Relaxed structures from a DFT study of an O vacancy holding one H in amorphous InGaZnO4

They can include metastable forms and reference structures, such as a clean host or a free molecule. Learned potentials proposed many of the starting structures, and made any amorphous part.

A periodic cell (Ga24HIn24O95Zn24, charge -1), relaxed in HSE06:
168
Lattice="12.747 0 0 0 12.747 0 0 0 12.747" pbc="T T T"
O 2.751 4.388 0.021
O 6.79 2.97 0.098
In 8.674 1.862 0.15
O 9.971 3.473 0.228
O 3.819 7.068 0.162
In 7.044 10.159 0.163
O 6.774 5.735 0.326
O 10.53 7.043 0.268
O 8.224 12.292 0.261
Zn 5.053 2.068 0.493
Ga 9.976 11.529 0.526
O 11.299 0.078 0.648
O 6.024 8.358 0.598
O 9.072 9.656 0.649
In 0.044 3.099 0.739
In 3.353 11.613 0.668
O 1.007 6.712 1.104
O 1.523 12.588 1.103
Zn 3.875 8.711 1.337
O 12.539 10.238 1.337
O 3.955 0.811 1.521
Zn 6.993 7.113 1.704
Zn 3.287 3.979 1.828
Zn 6.688 4.272 1.808
O 1.683 2.906 2.041
Zn 10.102 3.996 2.063
Ga 10.4 6.971 2.077
Zn 12.461 12.179 2.107
O 8.196 1.697 2.178
O 5.048 3.26 2.162
Ga 2.146 1.141 2.335
O 11.53 2.669 2.35
O 7.038 10.372 2.37
O 3.869 10.44 2.462
O 9.66 11.466 2.505
In 7.806 12.458 2.485
O 11.246 5.482 2.641
O 8.597 7.272 2.692
In 8.992 9.416 2.825
O 8.32 4.396 2.921
O 3.445 7.719 2.979
O 10.943 8.475 2.962
Ga 12.411 9.548 3.018
In 1.504 6.845 3.1
Zn 5.043 1.596 3.248
O 6.192 6.058 3.217
Ga 5.475 10.642 3.326
O 0.579 0.811 3.437
O 2.986 5.125 3.475
O 5.911 12.457 3.587
Ga 4.456 6.37 3.707
O 1.112 8.813 3.896
O 11.996 11.122 3.872
O 3.173 1.585 3.982
Ga 11.948 2.114 4.045
In 8.421 2.534 4.107
Ga 8.041 5.885 4.195
Zn 2.965 9.63 4.278
O 8.374 0.271 4.57
In 2.311 3.481 4.75
In 11.425 5.229 4.699
O 5.132 9.538 4.733
In 10.098 11.707 4.651
O 6.447 2.057 4.813
O 10.25 3.319 4.781
O 8.989 9.829 4.843
O 0.485 6.331 4.853
Zn 0.355 12.307 4.932
O 0.238 3.423 4.99
O 9.704 6.388 5.005
O 11.242 0.775 5.119
O 2.291 11.512 5.064
Ga 6.617 0.228 5.359
Ga 3.163 0.346 5.382
O 4.514 6.874 5.453
O 7.635 4.545 5.555
O 7.39 7.224 5.825
Ga 5.784 8.205 5.834
O 4.039 3.629 5.906
Zn 5.937 3.595 5.896
O 4.806 12.715 6.023
In 0.553 7.977 6.122
In 9.551 8.21 6.077
O 11.552 9.021 6.177
O 2.366 9.04 6.446
O 2.215 1.392 6.571
Zn 9.613 3.846 6.636
Zn 3.843 5.53 6.63
O 10.113 11.663 6.764
O 1.917 4.423 6.919
O 11.433 4.91 6.869
Zn 1.704 10.812 6.886
O 0.111 12.058 6.877
Ga 0.176 3.799 7.036
O 7.046 12.214 7.037
Ga 7.367 5.742 7.117
In 10.864 0.824 7.273
O 5.69 4.993 7.429
Zn 11.71 10.426 7.54
O 9.307 2.134 7.555
O 12.524 2.091 7.606
O 5.553 8.78 7.551
Ga 8.522 11.324 7.632
In 3.18 2.844 7.848
O 8.38 9.495 7.815
Ga 1.089 0.605 7.913
O 10.192 7.298 8.007
In 5.161 12.375 8.034
O 8.697 4.815 8.087
O 3.445 6.779 8.213
O 0.378 7.116 8.216
In 3.623 8.895 8.159
H 0.503 9.763 8.19
O 4.764 1.658 8.409
O 2.292 11.925 8.4
Ga 11.599 5.985 8.475
O 7.08 6.83 8.798
Zn 10.04 9.099 8.92
O 0.175 4.443 8.954
In 1.823 5.701 9.084
In 5.15 5.976 9.205
O 4.671 10.709 9.164
O 11.772 0.289 9.277
O 1.779 1.78 9.291
O 3.441 4.335 9.347
In 6.861 8.913 9.301
O 9.089 11.946 9.254
In 8.755 2.854 9.433
In 8.965 6.354 9.617
Zn 0.402 8.641 9.582
O 2.348 9.323 9.773
Ga 10.847 11.478 9.808
In 12.53 2.413 9.866
Ga 5.564 1.909 10.047
O 6.727 3.276 9.966
O 6.08 0.142 10.107
Ga 2.152 11.18 10.085
O 10.689 3.154 10.168
O 10.953 5.983 10.246
O 8.909 8.332 10.398
O 5.147 7.867 10.525
Zn 7.961 12.353 10.747
O 6.909 10.423 10.791
O 8.603 1.408 10.943
O 1.934 6.692 10.939
Ga 5.169 11.421 10.85
O 8.649 4.807 10.998
Zn 2.511 1.289 11.058
O 5.354 5.25 11.127
O 0.62 11.249 11.085
Zn 3.759 4.048 11.215
O 3.295 12.188 11.168
Zn 3.229 8.339 11.252
O 4.277 2.166 11.402
O 12.382 8.436 11.372
Ga 10.562 4.459 11.47
O 10.479 10.896 11.547
Ga 6.971 4.348 11.61
O 0.651 1.839 11.8
In 10.298 8.789 11.892
O 12.312 4.652 12.229
Ga 5.513 6.9 12.172
Zn 0.084 12.71 12.218
Zn 12.328 6.62 12.288
Zn 0.707 9.766 12.483
Ga 2.258 6.12 12.66
O 2.701 9.635 12.703
O 5.292 11.292 12.682

A periodic cell (Ga24HIn24O95Zn24, charge +1), relaxed in r2SCAN:
168
Lattice="12.747 0 0 0 12.747 0 0 0 12.747" pbc="T T T"
O 2.514 4.231 0.03
O 6.938 2.773 0.092
In 8.896 1.71 0.176
O 9.917 3.498 0.229
O 10.48 6.969 0.175
In 6.962 10.021 0.225
O 8.162 12.258 0.283
O 6.791 5.615 0.354
Zn 5.153 1.967 0.493
O 3.833 6.686 0.525
O 11.174 0.189 0.595
O 5.923 8.234 0.639
Ga 9.942 11.489 0.597
O 9.034 9.616 0.651
In 3.326 11.576 0.705
In 0.279 3.26 0.782
O 1.536 12.694 1.028
O 0.923 6.671 1.126
Zn 3.878 8.601 1.327
O 12.555 10.438 1.442
O 3.994 0.778 1.531
Zn 6.997 7.023 1.702
Zn 3.408 4.033 1.773
Zn 6.793 4.138 1.781
Ga 10.409 6.924 1.991
Zn 12.473 12.348 1.993
O 5.112 3.222 2.119
Zn 10.144 3.94 2.07
O 8.37 1.62 2.221
Ga 2.205 1.13 2.348
O 11.657 2.695 2.308
O 1.798 2.956 2.263
O 7.033 10.311 2.402
O 3.85 10.417 2.462
O 9.699 11.428 2.534
In 7.793 12.416 2.519
O 11.26 5.458 2.62
O 8.618 7.218 2.66
O 10.974 8.454 2.838
In 8.998 9.35 2.842
O 8.347 4.33 2.94
Ga 12.403 9.57 3.039
In 1.52 6.843 3.093
O 3.446 7.803 3.073
Zn 5.072 1.562 3.239
O 6.225 6.065 3.28
Ga 5.456 10.61 3.345
O 0.555 0.72 3.394
O 3.051 5.172 3.414
O 5.91 12.422 3.61
Ga 4.482 6.42 3.728
O 1.096 8.798 3.921
O 3.213 1.522 3.979
Ga 11.956 2.12 4.028
In 8.438 2.482 4.149
Ga 8.014 5.82 4.176
Zn 2.959 9.606 4.214
O 11.916 10.808 4.315
O 8.36 0.224 4.642
In 2.332 3.471 4.579
In 11.42 5.242 4.683
In 10.044 11.674 4.735
O 6.431 2.016 4.809
O 10.301 3.276 4.775
O 5.102 9.559 4.789
O 0.53 6.264 4.86
O 8.972 9.786 4.863
Zn 0.317 12.243 4.926
O 0.281 3.375 5.016
O 9.649 6.324 5.015
O 2.262 11.518 5.037
O 11.285 0.733 5.094
Ga 6.584 0.186 5.401
Ga 3.161 0.336 5.393
O 4.494 6.899 5.494
H 11.62 9.594 5.457
O 7.609 4.505 5.579
O 4.009 3.643 5.836
Zn 5.898 3.586 5.841
O 7.342 7.205 5.918
Ga 5.755 8.229 5.894
In 0.624 7.892 6.144
In 9.405 8.13 6.108
O 11.526 8.863 6.119
O 4.785 12.664 6.056
O 2.248 1.433 6.574
Zn 9.589 3.908 6.606
Zn 3.795 5.536 6.615
O 2.283 9.1 6.573
O 11.447 4.899 6.854
Zn 1.747 10.891 6.861
O 10.147 11.689 6.896
Ga 0.223 3.814 6.985
O 1.943 4.508 6.986
O 0.153 12.086 6.967
O 7.016 12.161 7.083
In 10.891 0.927 7.197
Ga 7.288 5.696 7.158
O 9.287 2.157 7.514
O 5.62 4.938 7.486
O 5.571 8.856 7.61
Ga 8.513 11.293 7.645
O 12.554 2.134 7.705
In 3.233 2.915 7.833
O 8.512 9.435 7.751
Ga 1.165 0.694 7.922
O 10.184 7.238 7.968
O 8.664 4.804 8.1
In 5.101 12.32 8.072
O 3.435 6.822 8.202
O 0.332 7.226 8.235
In 3.604 8.919 8.237
Zn 11.714 10.971 8.161
O 4.757 1.64 8.427
O 2.299 11.97 8.426
Ga 11.599 6.004 8.459
Zn 10.24 9.054 8.819
O 0.178 4.551 8.95
O 7.021 6.812 8.888
In 1.814 5.815 9.093
O 11.563 0.088 9.175
In 7.002 8.914 9.25
O 4.512 10.677 9.23
O 1.819 1.818 9.345
In 5.077 5.954 9.282
In 8.83 2.861 9.417
O 3.393 4.37 9.41
O 8.833 11.621 9.405
Zn 0.046 8.886 9.548
In 8.961 6.35 9.623
O 2.069 9.35 9.697
In 12.697 2.703 9.958
Ga 5.523 1.846 10.077
O 6.869 3.034 10.082
Ga 2.102 11.199 10.105
O 6.009 0.059 10.18
O 10.734 3.118 10.212
O 10.956 5.994 10.251
O 8.981 8.384 10.294
Ga 10.26 12.357 10.337
O 4.86 7.695 10.667
O 6.76 10.262 10.842
O 9.085 1.025 10.915
Ga 5.067 11.319 10.911
Zn 7.722 12.209 10.915
O 8.654 4.747 10.957
O 1.885 6.685 11.034
Zn 2.517 1.256 11.128
O 5.358 5.066 11.171
Zn 3.025 8.335 11.194
O 0.614 11.314 11.169
O 3.269 12.149 11.227
Zn 3.667 3.991 11.267
O 4.28 2.136 11.448
Ga 10.549 4.476 11.5
O 12.345 8.51 11.459
O 10.437 10.993 11.598
Ga 7.017 4.236 11.661
O 0.696 1.899 11.836
In 10.262 8.811 11.875
Zn 0.032 0.063 12.191
O 12.344 4.648 12.157
Zn 12.322 6.636 12.186
Ga 5.382 6.718 12.256
Zn 0.659 9.832 12.54
Ga 2.205 6.05 12.731
O 2.665 9.522 12.729
O 5.271 11.241 12.741

A periodic cell (Ga24HIn24O95Zn24, charge +1), relaxed in HSE06:
168
Lattice="12.747 0 0 0 12.747 0 0 0 12.747" pbc="T T T"
O 2.561 4.245 0.022
Ga 2.21 6.04 0.002
O 6.92 2.783 0.082
In 8.848 1.723 0.158
O 9.9 3.482 0.216
O 10.474 6.994 0.187
In 6.948 10.012 0.213
O 8.158 12.271 0.278
O 6.769 5.609 0.354
Zn 5.122 1.976 0.492
O 3.827 6.72 0.504
O 11.204 0.152 0.602
O 5.936 8.23 0.635
O 9.016 9.628 0.636
Ga 9.93 11.506 0.584
In 3.338 11.573 0.708
In 0.247 3.226 0.765
O 1.557 12.688 1.026
O 0.939 6.643 1.16
Zn 3.878 8.599 1.337
O 12.607 10.411 1.472
O 3.997 0.763 1.555
Zn 6.987 7.009 1.709
Zn 3.367 4.008 1.81
Zn 6.774 4.128 1.773
Ga 10.391 6.932 1.999
Zn 12.498 12.314 1.989
O 5.094 3.215 2.112
Zn 10.134 3.939 2.055
O 8.348 1.604 2.199
O 1.762 2.932 2.2
Ga 2.201 1.137 2.349
O 11.639 2.686 2.297
O 7.031 10.316 2.39
O 3.869 10.408 2.464
O 9.69 11.423 2.522
In 7.794 12.404 2.51
O 11.221 5.46 2.629
O 8.608 7.232 2.655
O 10.964 8.464 2.826
In 8.996 9.357 2.826
O 8.325 4.315 2.943
In 1.523 6.829 3.119
O 3.442 7.772 3.078
Ga 12.405 9.553 3.057
Zn 5.061 1.568 3.25
O 6.221 6.069 3.301
O 0.559 0.709 3.388
Ga 5.469 10.605 3.353
O 3.044 5.145 3.467
O 5.921 12.415 3.611
Ga 4.478 6.406 3.754
O 1.103 8.785 3.933
O 3.194 1.565 3.994
Ga 11.974 2.108 4.003
In 8.459 2.452 4.113
Ga 8.012 5.801 4.174
Zn 2.957 9.612 4.192
O 11.913 10.803 4.316
O 8.369 0.214 4.618
In 2.343 3.496 4.705
In 11.4 5.236 4.68
In 10.047 11.668 4.723
O 6.466 2.018 4.798
O 10.274 3.281 4.771
O 5.111 9.555 4.793
O 8.988 9.78 4.844
O 0.496 6.276 4.862
Zn 0.314 12.241 4.919
O 0.267 3.363 4.995
O 9.636 6.329 5.004
O 2.278 11.532 5.042
O 11.27 0.742 5.071
Ga 6.597 0.192 5.384
Ga 3.17 0.352 5.391
O 4.499 6.899 5.511
H 11.614 9.583 5.455
O 7.612 4.535 5.608
O 4.069 3.629 5.896
Zn 5.944 3.572 5.863
Ga 5.753 8.233 5.912
O 7.344 7.231 5.952
In 9.402 8.131 6.092
O 11.523 8.843 6.098
O 4.797 12.698 6.055
In 0.617 7.889 6.153
O 2.262 1.433 6.585
Zn 9.559 3.912 6.596
O 2.253 9.099 6.611
Zn 3.841 5.531 6.657
O 11.442 4.891 6.847
O 1.944 4.431 6.879
Zn 1.744 10.905 6.855
O 10.139 11.709 6.876
O 0.146 12.109 6.943
Ga 0.208 3.804 6.971
O 7.025 12.166 7.063
In 10.889 0.935 7.17
Ga 7.3 5.724 7.178
O 9.301 2.163 7.524
O 5.641 4.979 7.53
O 5.561 8.841 7.635
Ga 8.522 11.305 7.636
O 12.545 2.13 7.697
O 8.516 9.451 7.74
Ga 1.158 0.698 7.912
In 3.235 2.908 7.853
O 10.18 7.233 7.951
O 8.665 4.813 8.114
In 5.137 12.344 8.059
O 3.417 6.825 8.221
O 0.333 7.212 8.235
In 3.598 8.925 8.242
Zn 11.72 11.005 8.161
O 4.762 1.642 8.445
Ga 11.596 5.999 8.44
O 2.239 11.963 8.441
Zn 10.245 9.043 8.801
O 0.215 4.546 8.918
O 7.043 6.835 8.918
In 1.808 5.839 9.136
O 11.543 0.093 9.159
In 7.039 8.923 9.236
O 4.5 10.72 9.195
O 1.814 1.826 9.332
In 5.085 5.998 9.29
In 8.846 2.872 9.412
O 3.371 4.386 9.391
O 8.823 11.635 9.394
In 8.977 6.353 9.627
Zn 0.068 8.872 9.575
O 2.094 9.346 9.714
In 12.7 2.709 9.934
Ga 5.543 1.845 10.084
O 6.898 3.017 10.09
Ga 2.099 11.195 10.113
O 6.015 0.06 10.182
O 10.745 3.114 10.208
O 10.96 5.965 10.224
O 9.008 8.382 10.29
Ga 10.249 12.362 10.326
O 4.85 7.69 10.678
O 6.749 10.247 10.826
O 9.089 1.027 10.918
Ga 5.062 11.321 10.888
Zn 7.723 12.202 10.915
O 8.661 4.76 10.963
Zn 2.522 1.257 11.107
O 5.377 5.076 11.147
O 1.865 6.686 11.061
Zn 3.69 4.004 11.248
Zn 3.028 8.329 11.221
O 0.615 11.304 11.171
O 3.267 12.148 11.224
O 4.285 2.142 11.435
Ga 10.551 4.463 11.495
O 12.333 8.51 11.478
O 10.415 11 11.588
Ga 7.023 4.244 11.652
O 0.685 1.903 11.809
In 10.259 8.823 11.878
Zn 0.05 0.06 12.193
O 12.325 4.648 12.185
Zn 12.315 6.641 12.244
Ga 5.381 6.72 12.257
Zn 0.667 9.831 12.549
O 2.674 9.535 12.741
O 5.267 11.229 12.716

A periodic cell (Ga24HIn24O95Zn24, charge +1), relaxed in r2SCAN:
168
Lattice="12.747 0 0 0 12.747 0 0 0 12.747" pbc="T T T"
Ga 2.395 6.157 0.028
O 2.857 4.413 0.099
O 6.697 7.953 0.074
In 7.087 10.01 0.064
In 9.07 1.594 0.177
O 10.583 6.725 0.219
O 8.264 12.131 0.19
O 9.959 3.471 0.263
O 3.912 7.2 0.277
Zn 5.189 1.847 0.434
O 9.197 9.588 0.529
O 11.09 0.241 0.647
O 6.816 5.077 0.561
Ga 10.206 11.28 0.634
In 3.27 11.59 0.633
In 0.261 3.283 0.827
O 1.057 6.727 1.123
O 12.019 10.417 1.145
O 1.388 12.561 1.211
O 3.908 0.722 1.404
Zn 3.449 8.742 1.431
Zn 7.105 6.676 1.488
Zn 7.072 3.602 1.764
Zn 3.597 3.967 1.816
Ga 10.473 6.856 2.04
O 5.227 3.017 2.122
Zn 10.196 3.931 2.105
O 8.292 1.648 2.191
O 1.883 2.954 2.184
O 6.998 10.207 2.242
Zn 12.289 12.514 2.213
Ga 2.2 1.106 2.347
O 11.672 2.641 2.343
O 3.805 10.455 2.433
In 7.812 12.378 2.403
O 9.618 11.337 2.507
O 8.658 7.13 2.554
O 11.397 5.421 2.656
In 8.922 9.256 2.788
O 10.946 8.433 2.858
Ga 12.301 9.647 2.857
O 8.448 4.254 3.013
In 1.484 6.889 3.141
O 3.419 7.792 3.099
Zn 5.135 1.456 3.248
Ga 5.463 10.548 3.244
O 6.279 6.205 3.268
O 3.117 5.164 3.378
O 0.645 0.898 3.534
O 5.96 12.362 3.527
O 1.096 8.964 3.558
Ga 4.53 6.442 3.709
O 11.989 11.216 3.772
O 3.281 1.468 3.937
Ga 11.989 2.19 4.115
Ga 8.019 5.817 4.128
In 8.521 2.41 4.209
Zn 2.899 9.682 4.231
In 2.374 3.42 4.476
O 8.393 0.183 4.578
In 11.45 5.288 4.728
O 5.111 9.556 4.718
In 10.085 11.611 4.663
O 6.488 1.982 4.841
O 10.362 3.288 4.834
O 8.959 9.775 4.801
O 0.514 6.423 4.915
Zn 0.362 12.295 4.941
O 0.342 3.509 4.996
O 9.668 6.364 4.962
O 11.241 0.755 5.066
O 2.275 11.505 5.069
Ga 6.634 0.142 5.356
Ga 3.194 0.322 5.386
O 7.605 4.528 5.545
O 4.514 6.9 5.479
O 3.978 3.621 5.805
Zn 5.89 3.575 5.809
Ga 5.769 8.244 5.847
O 7.377 7.258 5.91
O 4.829 12.628 6.003
In 9.501 8.172 6.077
O 11.531 9.102 6.133
In 0.489 7.981 6.275
O 2.282 1.398 6.569
Zn 9.627 3.903 6.636
Zn 3.734 5.547 6.551
O 2.245 9.103 6.578
O 10.151 11.691 6.823
O 11.466 4.936 6.873
Zn 1.755 10.901 6.907
O 0.094 12.067 6.911
Ga 0.26 3.876 6.996
O 1.978 4.559 7.09
Ga 7.29 5.716 7.075
O 7.056 12.177 7.062
In 10.92 0.92 7.17
O 5.617 4.94 7.391
O 9.317 2.156 7.545
O 12.592 2.162 7.538
O 5.535 8.916 7.54
Zn 11.666 10.514 7.53
Ga 8.542 11.303 7.624
In 3.235 2.913 7.831
O 8.521 9.46 7.755
Ga 1.115 0.718 7.896
O 10.176 7.219 7.967
In 5.155 12.353 8.033
O 8.636 4.802 8.071
O 3.393 6.813 8.17
O 0.327 7.202 8.309
In 3.598 8.904 8.287
O 4.777 1.65 8.41
Ga 11.593 5.992 8.523
O 2.171 11.999 8.463
O 6.996 6.833 8.818
Zn 10.192 9.034 8.87
O 0.149 4.524 8.985
In 1.823 5.76 9.124
In 5.077 5.945 9.159
In 6.94 8.926 9.165
O 4.47 10.747 9.161
O 11.689 0.563 9.29
O 1.792 1.879 9.304
O 8.928 11.743 9.343
In 8.81 2.927 9.43
O 3.482 4.38 9.437
Zn 12.723 8.876 9.499
In 8.911 6.325 9.58
O 1.983 9.413 9.701
In 12.585 2.588 9.923
O 6.803 3.17 10.018
Ga 5.548 1.878 10.066
Ga 1.968 11.254 10.131
O 6.002 0.088 10.2
O 10.697 3.248 10.227
Ga 10.31 12.592 10.187
O 10.924 6.074 10.302
O 8.929 8.361 10.285
O 4.743 7.965 10.38
O 6.809 10.345 10.701
Ga 5.052 11.3 10.844
O 9.079 1.104 10.866
Zn 7.759 12.257 10.865
O 8.65 4.787 10.992
Zn 2.536 1.352 11.057
O 5.49 5.364 11.144
O 1.846 6.681 11.075
Zn 2.894 8.415 11.199
O 0.474 11.396 11.218
O 3.192 12.183 11.216
Zn 3.878 4.103 11.287
H 11.647 11.073 11.262
O 4.291 2.195 11.415
O 12.282 8.485 11.428
O 10.653 11.135 11.394
Ga 10.547 4.553 11.571
Ga 7.039 4.185 11.715
O 0.745 1.938 11.877
Ga 5.396 7.081 11.925
In 10.215 8.445 11.877
O 12.391 4.638 12.175
Zn 12.509 6.599 12.165
Zn 0.105 0.164 12.386
Zn 0.51 9.83 12.53
O 6.987 2.465 12.646
O 5.169 10.959 12.643
O 2.433 9.626 12.734

A periodic cell (Ga24HIn24O95Zn24, charge +1), relaxed in HSE06:
168
Lattice="12.747 0 0 0 12.747 0 0 0 12.747" pbc="T T T"
Ga 2.393 6.141 0.023
O 2.899 4.42 0.094
O 6.667 7.967 0.093
In 7.079 10.009 0.057
In 9.044 1.604 0.17
O 10.571 6.747 0.24
O 3.896 7.209 0.246
O 8.261 12.142 0.191
O 9.935 3.467 0.259
Zn 5.176 1.853 0.429
O 6.816 5.104 0.543
O 9.19 9.608 0.513
Ga 10.2 11.297 0.625
In 3.283 11.588 0.626
O 11.095 0.244 0.65
In 0.257 3.254 0.818
O 1.07 6.687 1.143
O 12.01 10.435 1.144
O 1.405 12.559 1.206
O 3.915 0.706 1.417
Zn 3.448 8.734 1.427
Zn 7.098 6.689 1.501
Zn 7.045 3.635 1.756
Zn 3.58 3.965 1.83
O 5.218 3.01 2.115
Zn 10.195 3.936 2.096
Ga 10.453 6.869 2.057
O 8.299 1.631 2.183
O 1.876 2.941 2.158
O 7.01 10.216 2.233
Zn 12.295 12.5 2.206
Ga 2.202 1.106 2.342
O 11.68 2.658 2.341
O 3.837 10.449 2.423
In 7.822 12.375 2.396
O 9.615 11.338 2.505
O 8.646 7.154 2.565
O 11.358 5.434 2.678
O 10.936 8.451 2.847
In 8.924 9.272 2.789
Ga 12.289 9.658 2.844
O 8.431 4.248 3.014
In 1.486 6.907 3.148
O 3.421 7.769 3.089
Zn 5.131 1.453 3.248
O 6.275 6.195 3.281
Ga 5.487 10.545 3.25
O 3.12 5.147 3.407
O 0.643 0.896 3.522
O 1.118 8.989 3.459
O 5.982 12.36 3.526
Ga 4.528 6.436 3.727
O 11.981 11.212 3.781
O 3.274 1.479 3.942
Ga 11.999 2.197 4.104
Ga 8.015 5.807 4.133
In 8.531 2.398 4.178
Zn 2.877 9.734 4.155
In 2.387 3.422 4.504
O 8.404 0.189 4.568
In 11.439 5.3 4.734
O 5.14 9.551 4.714
In 10.083 11.62 4.657
O 6.51 1.989 4.837
O 10.35 3.293 4.823
O 8.985 9.775 4.797
O 0.488 6.466 4.903
Zn 0.359 12.303 4.932
O 0.357 3.506 4.989
O 9.657 6.371 4.964
O 11.24 0.769 5.057
O 2.289 11.509 5.069
Ga 6.647 0.152 5.346
Ga 3.204 0.328 5.388
O 4.515 6.899 5.488
O 7.604 4.546 5.56
O 3.988 3.611 5.831
Zn 5.903 3.573 5.823
O 7.377 7.274 5.936
Ga 5.766 8.245 5.859
O 4.842 12.646 5.999
In 9.502 8.172 6.077
O 11.533 9.072 6.154
In 0.478 7.955 6.333
O 2.294 1.386 6.579
Zn 9.607 3.909 6.625
Zn 3.749 5.545 6.575
O 2.205 9.09 6.641
O 10.146 11.709 6.811
O 11.475 4.933 6.865
Zn 1.757 10.904 6.901
O 0.096 12.07 6.893
Ga 0.262 3.869 6.992
O 7.063 12.173 7.046
O 1.979 4.543 7.086
Ga 7.293 5.731 7.087
In 10.92 0.932 7.153
O 5.624 4.96 7.408
O 12.596 2.155 7.522
Zn 11.661 10.524 7.512
O 9.334 2.166 7.556
O 5.522 8.895 7.559
Ga 8.549 11.307 7.622
In 3.232 2.904 7.84
O 8.52 9.469 7.761
Ga 1.111 0.71 7.889
O 10.172 7.204 7.967
In 5.179 12.363 8.02
O 8.634 4.807 8.077
O 3.382 6.807 8.192
O 0.323 7.173 8.333
In 3.591 8.897 8.301
O 4.775 1.644 8.414
Ga 11.587 5.973 8.528
O 2.134 11.988 8.474
O 7.004 6.837 8.838
Zn 10.188 9.013 8.873
O 0.152 4.506 8.98
In 1.821 5.74 9.138
O 4.47 10.77 9.136
In 5.077 5.965 9.162
In 6.951 8.92 9.157
O 11.677 0.569 9.269
O 1.785 1.875 9.294
O 8.924 11.765 9.333
In 8.818 2.934 9.427
O 3.482 4.378 9.428
Zn 12.744 8.851 9.534
In 8.915 6.318 9.586
O 2.004 9.407 9.725
In 12.583 2.57 9.904
O 6.822 3.147 10.025
Ga 5.557 1.872 10.061
Ga 1.965 11.246 10.138
O 6.007 0.084 10.193
O 10.704 3.222 10.231
Ga 10.304 12.609 10.178
O 10.916 6.042 10.297
O 8.941 8.342 10.298
O 4.747 7.951 10.382
O 6.807 10.33 10.691
Ga 5.056 11.298 10.823
O 9.078 1.108 10.871
Zn 7.761 12.254 10.861
Zn 2.536 1.346 11.043
O 8.656 4.774 10.981
O 5.503 5.364 11.129
O 1.841 6.662 11.077
Zn 2.899 8.398 11.218
O 0.47 11.394 11.213
O 3.19 12.177 11.214
Zn 3.9 4.101 11.275
H 11.642 11.095 11.251
O 4.296 2.188 11.402
O 10.655 11.167 11.386
O 12.269 8.477 11.456
Ga 10.55 4.526 11.564
Ga 7.05 4.188 11.712
O 0.735 1.934 11.862
Ga 5.399 7.073 11.925
In 10.21 8.447 11.891
O 12.371 4.629 12.21
Zn 12.489 6.592 12.223
Zn 0.107 0.158 12.39
Zn 0.506 9.843 12.531
O 5.173 10.964 12.619
O 6.982 2.485 12.655
O 2.431 9.637 12.744
